Relaxed point defects in CuAl2PS2 (I-4m2)

Each is one defect in a periodic cell, named by the atoms that it adds and removes. Nearby atoms may have rearranged, and its site needn't be the most stable one. Unless it was free, the lattice is the bulk crystal's, which may come from another functional.

One S vacancy (Al18Cu9P9S17, charge +2), loosely relaxed in r2SCAN:
53
Lattice="11.3361 0 0 0 11.3361 0 5.668 5.668 8.0192" pbc="T T T"
Cu 3.864 3.837 0.003
Cu 7.551 3.835 0.004
Cu 3.865 11.333 0.009
Cu 7.548 11.334 0.011
S 3.823 1.89 1.274
S 7.489 1.889 1.281
S 3.778 5.673 1.315
S 7.536 5.673 1.316
S 11.323 5.659 1.335
S 3.781 9.441 1.305
S 7.532 9.44 1.306
S 11.323 9.45 1.333
Al 5.656 1.885 2.642
Al 1.905 5.683 2.598
Al 5.658 5.673 2.623
Al 9.412 5.683 2.599
Al 1.91 9.422 2.589
Al 5.658 9.44 2.618
Al 9.408 9.423 2.588
Al 2.359 13.221 2.921
Al 8.943 13.221 2.936
P 5.664 3.784 4.02
P 9.453 3.809 4.019
P 13.218 3.811 4.021
P 5.67 7.56 4.006
P 9.449 7.559 3.99
P 13.237 7.557 3.992
P 5.668 11.326 4.021
P 9.457 11.296 4.012
P 13.213 11.294 4.016
Al 7.558 7.548 5.366
Al 11.342 7.543 5.362
Al 15.123 7.549 5.372
Al 7.551 11.306 5.421
Al 11.332 11.347 5.428
Al 15.117 11.308 5.422
Al 7.547 15.13 5.424
Al 11.334 15.077 5.427
Al 15.117 15.124 5.427
S 7.627 5.688 6.715
S 11.351 5.655 6.673
S 15.077 5.681 6.721
S 7.621 9.409 6.709
S 11.35 9.425 6.67
S 15.085 9.415 6.719
S 7.57 13.216 6.687
S 11.335 13.211 6.716
S 15.106 13.213 6.693
Cu 5.7 16.546 7.648
Cu 5.701 9.917 7.657
Cu 5.698 13.244 7.995
Cu 9.461 13.247 8.016
Cu 13.258 13.246 8.016

One S vacancy (Al18Cu9P9S17, charge -2), loosely relaxed in r2SCAN:
53
Lattice="11.3361 0 0 0 11.3361 0 5.668 5.668 8.0192" pbc="T T T"
Cu 11.378 7.624 0.068
Cu 11.415 0.703 0.987
Cu 11.37 3.063 1
S 3.956 1.898 1.249
S 7.458 1.888 1.242
S 11.315 5.476 1.302
S 3.784 5.659 1.299
S 7.545 5.654 1.29
S 3.778 9.47 1.309
S 7.535 9.467 1.304
S 11.31 9.629 1.336
Al 1.882 1.86 2.216
Al 9.53 1.87 2.292
Al 5.716 1.889 2.633
Al 1.884 5.597 2.603
Al 9.426 5.599 2.632
Al 5.671 5.651 2.615
Al 1.886 9.501 2.623
Al 5.662 9.462 2.626
Al 9.411 9.496 2.65
P 13.258 3.674 3.909
P 13.222 7.545 3.932
P 13.259 11.419 3.942
P 9.393 3.689 3.951
P 5.675 3.778 4.017
P 9.416 7.547 3.973
P 5.672 7.554 3.987
P 5.679 11.341 4.026
P 9.397 11.409 3.972
Al 11.333 3.728 5.251
Al 11.329 7.532 5.323
Al 11.333 11.354 5.274
Al 7.546 7.545 5.439
Al 15.094 7.541 5.366
Al 7.568 11.307 5.425
Al 15.102 11.316 5.388
Al 15.087 15.119 5.368
Al 7.574 15.153 5.415
S 11.328 5.609 6.58
S 11.335 9.453 6.58
S 11.344 13.213 6.641
S 15.128 5.67 6.659
S 7.508 9.423 6.734
S 15.139 9.411 6.664
S 7.552 13.226 6.721
S 15.132 13.218 6.702
S 7.488 5.684 6.758
Cu 9.474 5.717 7.936
Cu 13.239 5.706 7.926
Cu 9.483 9.472 7.941
Cu 13.241 9.471 7.932
Cu 9.498 13.264 8.002
Cu 13.249 13.262 8

One S vacancy (Al18Cu9P9S17, charge -1, atomic moments summing to 0.5 μB), loosely relaxed in r2SCAN:
53
Lattice="11.3361 0 0 0 11.3361 0 5.668 5.668 8.0192" pbc="T T T"
Cu 0.034 7.644 0.028
Cu 11.363 3.116 0.744
Cu 11.393 0.697 0.819
S 3.878 1.893 1.261
S 7.491 1.89 1.253
S 11.32 5.503 1.29
S 3.775 5.659 1.307
S 7.55 5.66 1.303
S 3.78 9.459 1.307
S 7.539 9.459 1.307
S 11.324 9.61 1.323
Al 1.826 1.869 2.304
Al 9.543 1.874 2.342
Al 5.693 1.886 2.621
Al 1.88 5.619 2.61
Al 9.435 5.62 2.628
Al 5.667 5.655 2.613
Al 1.896 9.477 2.622
Al 5.663 9.453 2.623
Al 9.422 9.48 2.633
P 13.246 3.694 3.923
P 13.243 11.395 3.947
P 9.417 3.703 3.95
P 5.674 3.776 4.007
P 13.227 7.548 3.96
P 5.67 7.552 3.99
P 9.424 7.553 3.979
P 5.681 11.337 4.019
P 9.426 11.389 3.967
Al 11.336 3.745 5.285
Al 11.329 7.532 5.341
Al 11.337 11.343 5.311
Al 7.544 7.539 5.424
Al 15.108 7.539 5.384
Al 7.564 11.313 5.419
Al 15.114 11.321 5.392
Al 7.564 15.134 5.405
Al 15.103 15.109 5.376
S 11.334 5.62 6.613
S 11.335 9.443 6.611
S 11.344 13.218 6.647
S 15.153 5.668 6.689
S 7.488 9.409 6.75
S 15.163 9.408 6.708
S 7.56 13.222 6.712
S 15.124 13.215 6.703
S 7.487 5.679 6.75
Cu 9.469 5.705 7.946
Cu 13.251 5.699 7.944
Cu 13.247 9.479 7.95
Cu 9.474 9.475 7.95
Cu 9.499 13.255 8.008
Cu 13.244 13.257 8.008

One P vacancy (Al18Cu9P8S18, charge -3), loosely relaxed in r2SCAN:
53
Lattice="11.3361 0 0 0 11.3361 0 5.668 5.668 8.0192" pbc="T T T"
Cu 3.838 3.796 0.014
Cu 3.758 7.612 0.032
Cu 7.636 7.559 0.025
Cu 3.714 11.272 -0.001
S 3.75 1.862 1.316
S 7.531 1.911 1.324
S 11.317 1.883 1.304
S 3.687 5.657 1.302
S 7.643 9.474 1.274
S 7.494 5.68 1.363
S 11.277 5.687 1.366
S 3.86 9.405 1.426
S 11.381 9.423 1.366
Al 1.868 1.858 2.621
Al 9.429 1.891 2.615
Al 9.362 5.729 2.65
Al 13.196 5.695 2.642
Al 9.46 9.407 2.636
Al 5.64 1.888 2.663
Al 1.961 9.374 2.651
Al 5.493 6.174 2.784
Al 6.012 8.908 2.881
P 5.633 3.891 3.922
P 5.691 11.223 3.922
P 9.418 3.783 4.002
P 13.211 3.755 4.005
P 9.449 11.342 4.011
P 13.242 11.309 4.017
P 13.341 7.532 4.083
P 9.327 7.582 4.086
Al 7.01 7.904 5.126
Al 4.286 7.378 5.231
Al 11.333 7.525 5.339
Al 7.477 3.856 5.358
Al 3.849 11.247 5.369
Al 11.341 11.316 5.394
Al 7.512 11.352 5.378
Al 3.808 15.086 5.376
Al 11.312 15.099 5.388
S 7.522 5.746 6.594
S 15.138 13.164 6.647
S 7.542 13.275 6.642
S 11.306 5.642 6.699
S 15.107 5.577 6.717
S 11.354 9.415 6.681
S 15.123 9.375 6.651
S 7.588 9.53 6.733
S 11.328 13.209 6.7
Cu 13.241 5.729 7.998
Cu 5.67 9.526 7.979
Cu 13.299 9.529 8.013
Cu 5.7 13.248 8.015
Cu 5.729 16.977 7.984

One P vacancy (Al18Cu9P8S18, charge +1), loosely relaxed in r2SCAN:
53
Lattice="11.3361 0 0 0 11.3361 0 5.668 5.668 8.0192" pbc="T T T"
Cu 0.024 0.03 0.023
Cu 7.597 0.026 0.002
Cu 0.026 3.831 0.026
Cu 3.775 11.333 0.003
S 3.76 1.892 1.311
S 7.553 1.891 1.32
S 11.324 1.902 1.327
S 3.773 5.694 1.326
S 7.55 5.692 1.328
S 11.328 5.695 1.328
S 3.779 9.422 1.32
S 7.534 9.415 1.325
S 11.323 9.443 1.324
Al 1.877 1.886 2.625
Al 5.657 1.887 2.6
Al 9.443 1.885 2.63
Al 1.877 5.664 2.629
Al 5.667 5.706 2.602
Al 9.445 5.66 2.629
Al 5.659 9.381 2.638
Al 9.439 9.449 2.621
Al 1.876 9.455 2.62
P 5.669 3.82 4.006
P 9.444 3.774 4.011
P 13.231 3.777 4.006
P 9.408 7.558 4.003
P 13.27 7.564 4.001
P 5.666 11.302 4.006
P 9.444 11.334 4.008
P 13.226 11.335 4.008
Al 7.486 7.548 5.374
Al 11.334 7.538 5.406
Al 3.827 7.555 5.398
Al 7.557 11.329 5.388
Al 11.333 11.329 5.385
Al 15.111 11.331 5.387
Al 7.56 15.103 5.392
Al 11.337 15.108 5.387
Al 15.112 15.107 5.387
S 7.535 5.669 6.694
S 11.336 5.65 6.707
S 15.14 5.669 6.688
S 7.529 9.425 6.686
S 11.334 9.433 6.687
S 15.142 9.433 6.682
S 7.556 13.213 6.686
S 11.35 13.215 6.68
S 15.14 13.218 6.682
Cu 13.228 9.448 8.01
Cu 9.473 9.489 8.013
Cu 13.278 13.242 7.99
Cu 5.706 13.262 8.015
Cu 9.479 13.253 7.984

One P vacancy (Al18Cu9P8S18, charge -1), loosely relaxed in r2SCAN:
53
Lattice="11.3361 0 0 0 11.3361 0 5.668 5.668 8.0192" pbc="T T T"
Cu 3.782 0.007 0.001
Cu 3.82 3.793 0
Cu 11.363 3.884 0.057
Cu 11.359 11.301 0.062
S 7.609 5.668 1.241
S 3.768 1.881 1.333
S 7.535 1.885 1.34
S 11.326 1.895 1.329
S 3.74 5.681 1.274
S 3.751 9.419 1.286
S 7.588 9.432 1.265
S 11.333 5.738 1.412
S 11.33 9.391 1.406
Al 5.701 6.131 2.48
Al 5.692 8.931 2.516
Al 1.881 1.885 2.635
Al 9.437 1.885 2.629
Al 1.93 5.719 2.666
Al 9.402 5.716 2.658
Al 1.926 9.4 2.66
Al 9.402 9.404 2.655
Al 5.653 13.207 2.657
P 5.676 3.977 3.891
P 5.674 11.112 3.904
P 9.433 3.783 4.005
P 13.241 3.786 4.009
P 9.437 11.33 4.011
P 13.241 11.325 4.013
P 9.222 7.567 4.104
P 13.427 7.568 4.112
Al 3.837 3.822 5.349
Al 7.504 3.817 5.35
Al 11.32 7.538 5.349
Al 3.834 11.289 5.362
Al 7.506 11.289 5.358
Al 11.336 11.322 5.381
Al 11.333 15.114 5.376
Al 4.239 7.584 5.527
Al 7.04 7.58 5.492
S 7.505 13.221 6.602
S 15.187 13.224 6.599
S 7.531 5.643 6.727
S 15.126 5.631 6.743
S 11.324 5.661 6.685
S 11.328 9.419 6.67
S 7.545 9.474 6.747
S 11.342 13.218 6.675
S 15.116 9.489 6.77
Cu 9.413 13.247 7.949
Cu 13.238 5.71 8.013
Cu 13.209 9.431 8.012
Cu 5.704 13.257 8.015
Cu 13.332 13.251 7.954

One P vacancy (Al18Cu9P8S18, charge -2, atomic moments summing to 0.4 μB), loosely relaxed in r2SCAN:
53
Lattice="11.3361 0 0 0 11.3361 0 5.668 5.668 8.0192" pbc="T T T"
Cu 3.817 3.781 0.002
Cu 0.018 3.873 0.003
Cu 0.05 11.311 0.001
S 3.756 1.862 1.325
S 7.533 1.889 1.334
S 11.32 1.892 1.315
S 3.717 5.66 1.282
S 7.553 5.664 1.289
S 7.612 9.444 1.289
S 11.31 5.715 1.382
S 3.846 9.401 1.39
S 11.373 9.418 1.381
Al 1.873 1.872 2.628
Al 9.434 1.893 2.625
Al 1.898 5.703 2.65
Al 9.387 5.726 2.646
Al 5.621 6.118 2.608
Al 9.445 9.407 2.641
Al 1.959 9.385 2.657
Al 5.646 13.208 2.661
Al 5.873 8.88 2.766
P 5.645 3.926 3.906
P 5.685 11.173 3.924
P 9.424 3.793 4.003
P 13.225 3.771 4.008
P 9.448 11.338 4.01
P 13.249 11.316 4.015
P 13.378 7.543 4.1
P 9.281 7.576 4.085
Al 6.99 7.76 5.244
Al 11.32 7.529 5.342
Al 3.816 3.796 5.368
Al 7.487 3.853 5.352
Al 4.229 7.51 5.402
Al 3.844 11.274 5.373
Al 7.514 11.331 5.373
Al 11.344 11.319 5.386
Al 11.321 15.103 5.384
S 7.516 5.736 6.624
S 15.164 13.202 6.628
S 7.533 13.264 6.625
S 11.307 5.648 6.691
S 15.108 5.614 6.737
S 11.331 9.415 6.673
S 15.11 9.437 6.724
S 7.559 9.496 6.722
S 11.337 13.211 6.69
Cu 13.228 5.707 8.013
Cu 13.239 9.465 8.013
Cu 13.32 13.241 8.003
Cu 5.707 13.26 8.014
Cu 9.424 13.271 8.011
Cu 9.399 16.958 8.017

One P vacancy (Al18Cu9P8S18, charge -4, atomic moments summing to 0.4 μB), loosely relaxed in r2SCAN:
53
Lattice="11.3361 0 0 0 11.3361 0 5.668 5.668 8.0192" pbc="T T T"
Cu 3.813 3.834 0.016
Cu 3.756 7.593 0.053
Cu 7.636 7.582 0.063
S 3.761 1.882 1.319
S 7.537 1.908 1.318
S 11.321 1.88 1.304
S 3.735 5.667 1.349
S 7.565 9.479 1.325
S 7.521 5.678 1.371
S 11.301 5.665 1.356
S 3.788 9.437 1.38
S 11.331 9.431 1.353
Al 1.876 1.87 2.619
Al 9.43 1.883 2.613
Al 1.885 5.706 2.638
Al 9.386 5.718 2.644
Al 1.919 9.384 2.629
Al 9.411 9.395 2.629
Al 5.65 1.896 2.679
Al 5.599 6.23 2.936
Al 5.845 8.903 2.976
P 5.654 3.87 3.941
P 5.674 11.248 3.933
P 9.429 3.771 4.007
P 13.218 3.762 4.007
P 9.439 11.331 4.009
P 13.226 11.318 4.013
P 9.357 7.567 4.075
P 13.319 7.551 4.066
Al 7.017 7.733 5.034
Al 4.342 7.488 5.07
Al 11.343 7.533 5.327
Al 7.488 3.811 5.379
Al 3.835 11.271 5.375
Al 7.499 11.298 5.381
Al 11.332 11.319 5.399
Al 3.82 15.119 5.383
Al 11.322 15.105 5.393
S 7.551 5.678 6.631
S 15.124 9.402 6.641
S 15.116 5.634 6.668
S 11.328 5.651 6.697
S 11.351 9.421 6.687
S 7.594 9.451 6.685
S 7.543 13.222 6.652
S 11.325 13.213 6.706
S 15.117 13.192 6.654
Cu 5.694 9.52 7.946
Cu 5.707 5.648 7.96
Cu 13.283 5.702 7.997
Cu 13.318 9.543 8.012
Cu 5.689 13.241 8.016
Cu 9.407 16.964 8.017

One Al vacancy (Al17Cu9P9S18, charge -3), loosely relaxed in r2SCAN:
53
Lattice="11.3361 0 0 0 11.3361 0 5.668 5.668 8.0192" pbc="T T T"
Cu 0.034 0.034 0.025
Cu 7.571 0.015 0.014
Cu 3.816 11.356 0.031
S 7.554 1.883 1.344
S 11.321 1.908 1.334
S 3.759 5.667 1.29
S 7.558 5.662 1.295
S 11.329 5.679 1.306
S 7.554 9.434 1.342
S 11.32 9.453 1.345
S 3.731 1.885 1.357
S 3.734 9.443 1.359
Al 5.647 1.86 2.607
Al 1.893 5.672 2.624
Al 5.658 5.659 2.575
Al 9.434 5.67 2.622
Al 5.651 9.461 2.607
Al 9.429 9.556 2.7
Al 13.201 9.568 2.727
Al 9.43 13.125 2.688
Al 13.2 13.112 2.716
P 5.661 3.776 3.986
P 9.452 3.774 3.987
P 13.215 3.778 3.995
P 5.664 7.546 3.984
P 9.458 7.564 3.992
P 13.213 7.562 4.002
P 5.659 11.333 4.016
P 9.591 11.349 4.1
P 13.034 11.347 4.159
Al 7.651 11.33 5.298
Al 15.008 11.329 5.305
Al 7.572 7.552 5.365
Al 15.095 7.551 5.374
Al 7.57 15.101 5.366
Al 15.092 15.098 5.376
Al 11.332 7.567 5.463
Al 11.33 15.052 5.451
S 11.33 5.634 6.697
S 7.558 5.657 6.681
S 15.115 5.655 6.688
S 11.356 9.343 6.707
S 7.566 9.432 6.661
S 15.129 9.433 6.667
S 7.564 13.22 6.663
S 11.349 13.24 6.654
S 15.127 13.215 6.673
Cu 9.519 9.438 7.978
Cu 13.226 9.43 7.976
Cu 5.709 9.471 7.996
Cu 5.708 13.286 8
Cu 9.537 13.307 7.967
Cu 13.205 13.281 7.958

One Al vacancy (Al17Cu9P9S18, charge -2, atomic moments summing to 0.7 μB), relaxed in r2SCAN:
53
Lattice="11.3361 0 0 0 11.3361 0 5.668 5.668 8.0192" pbc="T T T"
Cu 0.034 0.036 0.024
Cu 7.572 0.012 0.01
Cu 3.816 11.35 0.033
S 7.555 1.875 1.346
S 11.33 1.909 1.337
S 3.77 5.665 1.276
S 7.542 5.659 1.282
S 11.327 5.678 1.308
S 7.556 9.443 1.345
S 11.329 9.452 1.339
S 3.749 1.879 1.359
S 3.749 9.44 1.356
Al 1.903 5.67 2.614
Al 5.651 5.662 2.588
Al 9.43 5.674 2.613
Al 5.653 9.464 2.626
Al 5.65 13.196 2.634
Al 9.452 9.522 2.683
Al 13.212 9.552 2.711
Al 13.212 13.124 2.707
Al 9.458 13.163 2.684
P 5.667 3.781 4.001
P 9.469 3.789 3.993
P 13.198 3.78 3.987
P 5.667 7.549 3.999
P 9.472 7.56 3.997
P 13.194 7.558 3.993
P 5.663 11.331 4.053
P 9.588 11.344 4.078
P 13.022 11.342 4.124
Al 7.656 11.336 5.335
Al 14.987 11.333 5.309
Al 15.082 7.548 5.366
Al 7.578 7.552 5.371
Al 7.579 15.109 5.372
Al 15.082 15.111 5.367
Al 11.335 7.558 5.465
Al 11.338 15.056 5.458
S 11.348 13.212 6.642
S 11.332 5.634 6.703
S 7.561 5.661 6.686
S 15.118 5.659 6.687
S 7.56 9.439 6.675
S 11.338 9.361 6.706
S 15.112 9.438 6.667
S 7.564 13.223 6.682
S 15.117 13.219 6.668
Cu 9.548 13.309 7.946
Cu 13.197 13.295 7.95
Cu 9.515 9.415 7.971
Cu 13.2 9.406 7.974
Cu 5.691 9.472 7.996
Cu 5.693 13.279 7.996

One interstitial S atom (Al18Cu9P9S19, charge -2), loosely relaxed in r2SCAN:
55
Lattice="11.3361 0 0 0 11.3361 0 5.668 5.668 8.0192" pbc="T T T"
Cu 0.039 0.043 0.036
Cu 3.759 0.051 0.045
Cu 0.069 3.823 0.041
Cu 3.791 3.829 0.037
Cu 0.041 7.556 0.019
Cu 3.768 7.565 0.024
S 7.331 10.005 1.118
S 3.71 9.445 1.321
S 11.355 9.453 1.309
S 3.784 1.91 1.373
S 11.339 1.897 1.363
S 3.722 5.671 1.381
S 11.338 5.65 1.377
S 7.608 1.821 1.465
S 7.356 4.898 1.527
S 8.425 7.485 1.615
Al 9.36 9.247 2.531
Al 5.675 9.511 2.514
Al 5.643 5.605 2.649
Al 9.312 5.724 2.614
Al 13.186 9.431 2.632
Al 1.886 1.891 2.665
Al 5.687 1.931 2.694
Al 13.179 5.668 2.674
Al 9.477 13.183 2.722
P 5.786 7.593 3.906
P 9.458 3.776 4.046
P 13.281 7.57 4.048
P 9.444 11.205 3.972
P 5.649 11.331 4.019
P 13.216 11.321 4.028
P 5.604 3.782 4.118
P 13.211 3.776 4.056
P 9.621 7.53 4.212
Al 3.911 7.579 5.304
Al 7.657 7.54 5.376
Al 7.565 11.293 5.371
Al 11.304 11.274 5.389
Al 15.112 11.325 5.392
Al 7.555 15.098 5.405
Al 11.323 15.073 5.443
Al 11.438 7.547 5.523
Al 15.075 15.114 5.452
S 15.133 13.216 6.637
S 11.275 5.636 6.711
S 7.548 5.657 6.712
S 15.173 5.738 6.66
S 7.571 9.424 6.705
S 15.196 9.42 6.669
S 7.552 13.177 6.681
S 11.287 13.164 6.698
S 11.343 9.455 6.753
Cu 13.223 6.128 7.71
Cu 13.172 13.867 7.735
Cu 13.315 9.128 7.826

One interstitial S atom (Al18Cu9P9S19, charge -1, atomic moments summing to 0.7 μB), loosely relaxed in r2SCAN:
55
Lattice="11.3361 0 0 0 11.3361 0 5.668 5.668 8.0192" pbc="T T T"
Cu 3.759 0.037 0.04
Cu 0.06 3.817 0.04
Cu 3.791 3.821 0.035
Cu 3.776 7.571 0.028
Cu 11.368 11.357 0.051
S 7.417 9.999 1.169
S 3.719 9.444 1.33
S 11.311 9.428 1.326
S 3.754 1.901 1.356
S 7.55 1.865 1.433
S 11.319 1.891 1.352
S 3.757 5.67 1.368
S 11.344 5.669 1.351
S 7.486 4.934 1.524
S 8.246 7.474 1.645
Al 5.673 9.505 2.536
Al 5.674 5.598 2.643
Al 9.407 5.732 2.643
Al 9.355 9.224 2.578
Al 13.174 9.434 2.63
Al 5.626 1.904 2.69
Al 13.201 1.892 2.657
Al 13.2 5.676 2.655
Al 9.463 13.186 2.709
P 5.78 7.577 3.911
P 9.466 3.773 4.044
P 13.214 3.786 4.037
P 13.279 7.57 4.04
P 9.43 11.215 3.972
P 5.647 11.328 4.026
P 13.207 11.325 4.025
P 5.626 3.77 4.09
P 9.613 7.516 4.22
Al 3.903 7.579 5.304
Al 7.636 7.529 5.394
Al 7.562 11.288 5.382
Al 11.298 11.296 5.382
Al 15.101 11.336 5.392
Al 7.566 15.094 5.409
Al 11.328 15.089 5.426
Al 15.089 15.125 5.42
Al 11.449 7.541 5.523
S 15.18 5.732 6.649
S 15.144 13.237 6.642
S 7.538 5.645 6.72
S 11.29 5.636 6.73
S 7.566 9.415 6.711
S 15.191 9.425 6.661
S 11.334 9.462 6.743
S 7.567 13.176 6.681
S 11.294 13.193 6.696
Cu 13.188 13.876 7.712
Cu 13.248 6.085 7.751
Cu 13.298 9.148 7.829
Cu 5.716 13.239 8.016

One interstitial P atom (Al18Cu9P10S18, charge +1), loosely relaxed in r2SCAN:
55
Lattice="11.3361 0 0 0 11.3361 0 5.668 5.668 8.0192" pbc="T T T"
Cu 3.917 0.114 0.024
Cu 4.156 3.93 0.324
S 7.564 5.636 1.176
S 3.681 9.472 1.186
S 7.543 9.467 1.181
S 11.312 9.483 1.178
S 7.573 1.872 1.283
S 11.237 5.72 1.306
S 3.822 1.916 1.368
S 11.339 1.902 1.362
S 3.748 5.855 1.389
Al 5.588 9.493 2.393
Al 5.703 5.549 2.468
Al 1.835 9.479 2.523
Al 9.439 9.46 2.473
Al 9.352 5.609 2.569
Al 13.146 5.696 2.596
Al 5.724 13.184 2.638
Al 9.396 13.171 2.644
Al 1.926 1.905 2.666
P 5.576 7.543 3.64
P 9.334 7.569 3.874
P 13.115 7.609 3.943
P 5.672 11.262 3.938
P 5.699 3.768 3.965
P 9.435 3.753 3.982
P 13.233 3.82 3.989
P 9.453 11.26 3.972
P 13.219 11.323 3.974
P 7.376 8.312 4.56
Al 3.752 7.556 5.225
Al 3.805 3.777 5.338
Al 7.55 11.012 5.332
Al 3.796 11.333 5.31
Al 11.227 7.579 5.376
Al 11.329 11.329 5.356
Al 7.552 14.984 5.37
Al 11.33 15.117 5.356
S 11.362 5.687 6.641
S 15.18 5.715 6.588
S 15.184 9.399 6.589
S 7.538 13.058 6.558
S 11.319 13.223 6.638
S 15.127 13.211 6.614
Al 7.103 7.635 6.711
S 11.359 9.444 6.683
S 7.69 5.472 6.783
S 7.782 9.718 7.259
Cu 13.317 5.723 7.907
Cu 5.774 5.813 7.947
Cu 13.335 9.407 7.924
Cu 5.728 13.26 7.916
Cu 9.406 13.287 7.876
Cu 13.257 13.261 7.912
Cu 5.667 9.473 7.997

One interstitial P atom (Al18Cu9P10S18, charge +3), loosely relaxed in r2SCAN:
55
Lattice="11.3361 0 0 0 11.3361 0 5.668 5.668 8.0192" pbc="T T T"
Cu 3.683 7.599 0.057
Cu 7.34 7.561 0.057
Cu 0.483 7.588 0.345
P 9.538 7.57 0.687
S 3.766 1.917 1.316
S 7.539 1.905 1.33
S 11.343 1.921 1.346
S 11.416 5.55 1.313
S 7.483 5.572 1.298
S 3.744 5.665 1.304
S 3.751 9.496 1.295
S 7.456 9.556 1.278
S 11.429 9.62 1.304
Al 1.914 1.913 2.636
Al 5.634 1.914 2.618
Al 9.436 1.905 2.628
Al 5.591 5.686 2.633
Al 9.434 5.655 2.598
Al 5.586 9.469 2.636
Al 9.432 9.498 2.569
Al 1.948 5.663 2.686
Al 1.956 9.486 2.677
P 9.458 7.587 3.932
P 5.658 3.799 4.006
P 9.434 3.797 3.989
P 13.222 3.781 4.043
P 5.665 7.578 3.99
P 13.237 7.578 4.012
P 9.443 11.345 3.981
P 5.67 11.365 4.01
P 13.214 11.375 4.047
Al 7.574 7.571 5.34
Al 3.783 11.198 5.348
Al 7.552 3.833 5.367
Al 15.113 3.956 5.352
Al 11.325 7.553 5.36
Al 15.124 7.566 5.388
Al 7.565 11.312 5.367
Al 11.303 11.328 5.396
Al 11.305 15.144 5.392
S 7.549 13.237 6.633
S 14.896 13.245 6.594
S 7.595 5.701 6.663
S 11.308 5.684 6.687
S 7.607 9.44 6.664
S 11.317 9.429 6.668
S 15.132 9.418 6.736
S 11.215 13.234 6.706
S 15.125 5.721 6.75
Cu 9.465 5.743 8.014
Cu 5.769 5.821 7.982
Cu 13.2 5.765 7.984
Cu 5.756 9.403 7.977
Cu 13.209 9.408 7.98
Cu 9.495 9.478 8.017

One interstitial P atom (Al18Cu9P10S18, charge -1), loosely relaxed in r2SCAN:
55
Lattice="11.3361 0 0 0 11.3361 0 5.668 5.668 8.0192" pbc="T T T"
Cu 7.54 3.687 0.028
Cu 3.761 7.491 0.039
Cu 7.548 7.515 0.03
Cu 3.813 11.292 0.032
Cu 7.564 11.303 0.018
S 11.233 6.263 1.119
S 3.677 5.539 1.298
S 7.519 5.571 1.304
S 3.727 9.369 1.349
S 7.525 9.387 1.349
S 3.759 1.793 1.381
S 7.536 1.797 1.384
S 11.302 9.661 1.434
S 11.466 3.608 1.458
P 11.383 1.511 1.58
Al 12.978 5.309 2.434
Al 9.521 5.527 2.489
Al 5.596 5.577 2.577
Al 5.626 9.392 2.633
Al 5.644 13.163 2.646
Al 13.197 9.314 2.699
Al 9.399 9.388 2.687
Al 13.3 13.006 2.831
Al 9.399 13.059 2.757
P 13.177 7.306 3.908
P 5.65 3.732 4.009
P 9.434 3.7 4.012
P 9.42 7.427 3.954
P 5.623 7.475 3.964
P 5.641 11.281 4.024
P 13.252 3.645 4.097
P 13.276 11.131 4.182
P 9.376 11.213 4.155
Al 11.317 7.399 5.339
Al 15.047 7.432 5.323
Al 7.528 7.473 5.331
Al 11.325 14.977 5.407
Al 7.562 15.094 5.356
Al 15.113 15.072 5.423
Al 11.316 11.185 5.461
Al 15.172 11.239 5.51
Al 7.471 11.284 5.465
S 7.557 9.352 6.634
S 11.324 5.543 6.706
S 7.592 5.622 6.665
S 15.096 5.616 6.709
S 11.309 9.247 6.703
S 15.042 9.295 6.68
S 11.298 13.098 6.736
S 7.552 13.248 6.677
S 15.074 13.209 6.708
Cu 5.607 10.232 7.493
Cu 5.666 13.796 7.828
Cu 5.712 5.78 7.888
Cu 9.442 9.346 8.015

One interstitial P atom (Al18Cu9P10S18, charge -3), loosely relaxed in r2SCAN:
55
Lattice="11.3361 0 0 0 11.3361 0 5.668 5.668 8.0192" pbc="T T T"
Cu 3.871 7.639 0.013
Cu 0.136 0.087 0.083
Cu 3.826 0.104 0.132
Cu 0.151 3.678 0.076
Cu 7.474 3.708 0.117
Cu 3.827 3.793 0.09
Cu 7.134 7.495 0.077
Cu 7.502 11.37 0.086
P 9.351 7.221 0.275
S 11.535 9.388 1.17
S 11.619 5.589 1.298
S 3.793 5.722 1.335
S 7.213 5.546 1.422
S 7.306 9.447 1.368
S 3.787 9.46 1.365
S 7.472 1.848 1.494
S 3.781 1.933 1.51
S 11.468 1.864 1.497
Al 9.453 5.816 2.216
Al 9.468 9.088 2.21
Al 1.964 5.815 2.638
Al 1.882 9.464 2.638
Al 9.49 13.156 2.655
Al 5.532 5.687 2.779
Al 5.568 9.536 2.801
Al 5.609 13.226 2.88
Al 13.382 13.221 3.074
P 9.441 3.867 3.819
P 9.489 11.102 3.788
P 9.474 7.481 3.939
P 13.154 4.046 3.988
P 5.622 7.602 4.133
P 13.286 7.622 4.095
P 13.305 11.147 4.095
P 5.647 3.859 4.168
P 5.61 11.341 4.28
Al 11.343 11.211 5.236
Al 7.65 3.84 5.324
Al 11.27 3.848 5.292
Al 7.692 11.253 5.274
Al 15.03 4.066 5.408
Al 7.623 7.541 5.361
Al 11.318 7.528 5.363
S 14.415 13.328 5.409
Al 15.111 7.679 5.564
Al 15.532 11.628 6.294
S 7.716 13.211 6.549
S 11.214 13.197 6.491
S 7.634 5.683 6.706
S 11.293 5.669 6.717
S 7.645 9.402 6.679
S 11.295 9.386 6.692
S 15.111 5.786 6.881
S 15.118 9.43 6.993
Cu 5.849 13.09 7.759
